Relaxed structures from a DFT study of interstitial H in amorphous In-Ga-Sn oxide (In:Ga:Sn = 4:1:1)

They can include metastable forms and reference structures, such as a clean host or a free molecule. Learned potentials proposed many of the starting structures, and made any amorphous part.

A periodic cell (Ga10HIn40O95Sn10, charge -1), relaxed in r2SCAN:
156
Lattice="12.5766 0 0 0 12.5766 0 0 0 12.5766" pbc="T T T"
O 0.849 5.58 0.002
O 3.431 4.127 0.165
Sn 1.125 0.559 0.708
O 0.871 2.768 0.735
In 10.203 5.463 0.802
O 8.772 7.255 0.844
O 10.827 10.025 0.782
O 10.413 3.378 1.131
Ga 4.537 7.559 1.059
O 7.337 4.638 1.221
O 11.516 7.033 1.183
Ga 0.812 7.197 1.158
O 6.286 8.289 1.196
In 2.166 9.946 1.156
O 2.994 0.82 1.309
O 11.711 0.757 1.307
O 8.314 1.585 1.251
O 5.381 1.943 1.27
In 5.285 4.042 1.439
O 5.426 11.397 1.414
Sn 1.847 4.406 1.491
In 10.156 8.435 1.937
Sn 7.66 12.261 1.874
O 2.281 6.325 2
O 5.101 6.122 2.127
O 3.834 9.002 2.079
O 1.091 11.495 2.058
In 11.398 11.362 2.219
In 7.349 6.566 2.263
O 0.866 8.655 2.345
Ga 5.929 9.813 2.276
O 7.8 10.289 2.303
In 11.889 2.581 2.495
In 8.592 3.28 2.548
In 4.547 0.504 2.692
O 3.374 3.872 2.732
O 9.349 5.267 2.799
O 0.263 4.478 2.921
O 9.443 12.147 2.927
O 8.742 7.969 3.415
O 6.576 0.281 3.462
O 0.89 1.643 3.584
O 10.908 9.568 3.579
In 3.585 6.302 3.695
O 6.897 3.231 3.807
O 10.156 2.328 3.865
O 5.716 9.659 4.077
O 3.439 11.871 4.126
O 11.819 12.043 4.143
In 1.314 12.121 4.125
In 8.797 9.993 4.22
In 0.124 8.583 4.298
O 6.998 6.367 4.371
O 4.341 1.734 4.541
Ga 3.501 3.355 4.516
In 3.695 9.773 4.524
In 9.414 6.326 4.571
Sn 10.127 0.386 4.674
O 11.538 6.715 4.689
O 1.805 6.586 4.848
O 4.562 4.836 4.892
Sn 0.326 5.228 4.868
O 1.607 10.011 4.914
O 4.162 7.745 5.1
In 6.484 1.48 5.225
Sn 6.569 4.615 5.238
O 1.872 3.864 5.28
In 0.576 2.279 5.546
In 6.168 8.008 5.566
O 8.735 4.474 5.717
O 9.348 11.43 5.716
O 11.577 3.884 5.759
O 7.747 9.292 5.819
O 8.625 1.415 5.853
Ga 9.856 2.942 5.985
O 11.298 1.302 6.139
O 1.406 0.362 6.155
In 3.616 0.238 6.319
O 0.197 8.454 6.418
O 9.308 7.102 6.462
O 6.206 3.156 6.558
H 3.225 2.145 6.651
O 3.448 10.663 6.71
O 5.685 0.221 6.758
In 2.508 6.302 6.929
O 6.461 5.762 6.997
O 0.432 5.67 7.055
In 11.349 7.197 7.102
Sn 1.614 9.694 7.112
O 0.053 10.911 7.441
In 8.622 12.388 7.488
Sn 12.451 0.387 7.627
O 3.521 4.657 7.644
O 2.86 8.199 7.564
In 8.556 5.484 7.678
O 6.094 8.53 7.725
In 8.363 8.879 7.712
O 0.593 2.438 7.81
O 9.881 3.085 7.968
In 11.849 4.126 8.128
Sn 5.51 4.296 8.155
O 10.458 8.79 8.215
In 4.522 9.806 8.304
O 10.613 12.309 8.266
In 2.807 2.655 8.397
Ga 11.062 10.476 8.446
O 10.532 5.788 8.48
O 3.216 0.46 8.634
O 7.64 1.063 8.834
O 8.511 10.702 8.78
In 5.458 0.647 8.926
O 4.89 2.645 9.027
O 8.135 7.191 9.006
O 7.519 4.221 9.107
Ga 8.526 2.625 9.216
O 2.116 9.971 9.354
O 0.478 0.199 9.48
In 6.108 7.391 9.606
O 5.307 11.252 9.561
O 5.145 5.558 9.693
O 4.504 8.6 9.987
O 12.424 4.475 10.112
O 2.056 6.703 10.1
In 9.87 7.013 10.186
O 11.492 10.548 10.207
In 2.245 11.923 10.241
O 2.519 3.549 10.276
O 11.849 7.41 10.641
Ga 0.464 6.048 10.799
Sn 2.72 8.557 10.807
Ga 11.753 12.351 10.808
In 3.523 5.302 10.936
In 8.671 10.848 10.917
O 11.646 1.689 11.118
O 8.531 2.585 11.107
In 0.729 2.849 11.082
O 5.151 0.718 11.226
O 9.403 8.799 11.304
In 7.473 4.754 11.422
O 9.496 5.356 11.426
O 6.931 9.704 11.407
O 2.087 1.151 11.467
O 6.843 6.773 11.474
O 9.998 12.321 11.509
In 11.712 9.203 11.706
In 5.404 11.157 11.739
O 5.836 3.547 11.819
O 3.275 10.414 11.874
O 0.564 11.666 11.974
In 6.839 1.678 12.139
O 3.69 7.18 12.107
In 3.84 2.036 12.211
Ga 7.693 8.231 12.232
O 1.194 8.591 12.292
In 10.041 1.673 12.424
O 7.42 12.17 12.383

A periodic cell (Ga10HIn40O95Sn10, charge -1), relaxed in HSE06:
156
Lattice="12.5766 0 0 0 12.5766 0 0 0 12.5766" pbc="T T T"
O 0.836 5.569 0.017
O 3.427 4.113 0.149
Sn 1.14 0.557 0.693
O 0.905 2.761 0.728
In 10.174 5.465 0.815
O 8.728 7.275 0.843
O 10.848 10.025 0.766
O 10.423 3.388 1.127
Ga 4.515 7.599 1.123
O 8.319 1.642 1.245
O 11.475 7.032 1.171
Ga 0.781 7.173 1.16
O 6.264 8.314 1.224
In 2.137 9.914 1.192
O 2.998 0.792 1.314
O 11.744 0.76 1.292
O 5.371 1.964 1.284
O 7.302 4.669 1.251
In 5.268 4.065 1.429
Sn 1.851 4.399 1.494
O 5.452 11.392 1.452
In 10.12 8.454 1.9
Sn 7.7 12.314 1.891
O 2.236 6.303 2.043
O 1.077 11.489 2.041
O 5.078 6.138 2.152
O 3.748 8.966 2.192
In 11.386 11.382 2.198
In 7.328 6.577 2.283
O 0.811 8.634 2.335
Ga 6.044 9.847 2.296
O 7.876 10.341 2.339
In 11.887 2.575 2.481
In 8.588 3.292 2.563
In 4.563 0.505 2.698
O 3.376 3.853 2.714
O 9.333 5.265 2.796
O 0.274 4.445 2.922
O 9.491 12.252 2.869
O 8.746 7.954 3.404
O 6.596 0.313 3.457
O 10.859 9.581 3.542
O 0.859 1.63 3.588
In 3.575 6.312 3.718
O 6.928 3.236 3.843
O 10.17 2.34 3.868
O 5.76 9.664 4.075
O 3.428 11.864 4.112
O 11.814 12.012 4.138
In 1.309 12.135 4.091
In 0.043 8.584 4.243
In 8.803 9.952 4.252
O 6.989 6.383 4.393
In 3.715 9.758 4.391
O 4.346 1.73 4.53
Ga 3.506 3.35 4.502
In 9.426 6.321 4.56
O 11.553 6.683 4.619
Sn 10.139 0.396 4.657
O 1.616 9.975 4.831
O 4.568 4.83 4.868
Sn 0.329 5.213 4.851
O 1.824 6.538 4.898
O 4.162 7.781 5.082
In 6.488 1.49 5.238
Sn 6.566 4.63 5.241
O 1.868 3.846 5.262
In 0.575 2.277 5.542
In 6.148 8.033 5.591
O 8.735 4.48 5.726
O 9.298 11.455 5.658
O 11.59 3.878 5.757
O 7.778 9.236 5.846
O 8.644 1.418 5.851
Ga 9.858 2.948 5.982
O 1.402 0.346 6.13
O 11.313 1.282 6.128
In 3.606 0.211 6.316
O 0.089 8.509 6.331
O 9.356 7.081 6.444
O 6.2 3.171 6.548
H 3.2 2.14 6.628
O 3.438 10.635 6.704
O 5.656 0.241 6.753
Sn 1.622 9.659 6.915
O 6.454 5.755 7.016
In 2.475 6.265 6.959
O 0.398 5.683 7.066
In 11.346 7.193 7.115
O 0.19 10.892 7.511
In 8.664 12.381 7.483
Sn 12.474 0.377 7.601
O 3.535 4.655 7.638
O 2.736 8.178 7.578
In 8.557 5.503 7.66
O 6.04 8.562 7.724
O 0.588 2.432 7.79
In 8.354 8.924 7.752
O 9.899 3.068 7.965
In 11.843 4.12 8.135
Sn 5.516 4.275 8.153
O 10.46 8.813 8.195
O 10.657 12.216 8.181
In 2.817 2.653 8.383
In 4.426 9.798 8.375
Ga 11.19 10.433 8.45
O 10.518 5.784 8.492
O 3.206 0.473 8.609
O 7.649 1.067 8.787
O 8.428 10.737 8.799
In 5.46 0.626 8.921
O 4.897 2.622 9.006
O 8.14 7.212 8.975
O 7.53 4.228 9.089
Ga 8.52 2.628 9.198
O 0.445 0.224 9.466
In 6.094 7.342 9.527
O 2.256 9.994 9.483
O 5.231 11.26 9.608
O 5.145 5.516 9.7
O 4.514 8.522 9.995
O 12.427 4.476 10.112
O 2.497 3.576 10.234
O 2.07 6.715 10.165
In 9.849 6.992 10.194
O 11.517 10.544 10.226
In 2.22 11.961 10.189
O 11.824 7.388 10.649
Ga 0.467 6.048 10.809
Ga 11.765 12.357 10.826
In 3.517 5.304 10.94
Sn 2.771 8.564 10.896
In 8.681 10.858 10.918
O 8.53 2.573 11.085
In 0.748 2.862 11.087
O 11.678 1.692 11.156
O 5.174 0.724 11.254
O 9.392 8.793 11.28
In 7.454 4.776 11.416
O 9.462 5.363 11.45
O 6.854 6.796 11.41
O 2.117 1.156 11.455
O 6.958 9.772 11.484
O 9.998 12.343 11.477
In 11.714 9.176 11.699
O 5.863 3.556 11.836
In 5.397 11.17 11.786
O 0.606 11.69 11.95
O 3.364 10.288 12.037
In 6.846 1.697 12.155
O 3.696 7.168 12.171
Ga 7.677 8.236 12.203
In 3.849 2.008 12.255
O 1.175 8.575 12.309
In 10.038 1.703 12.402
O 7.442 12.213 12.436
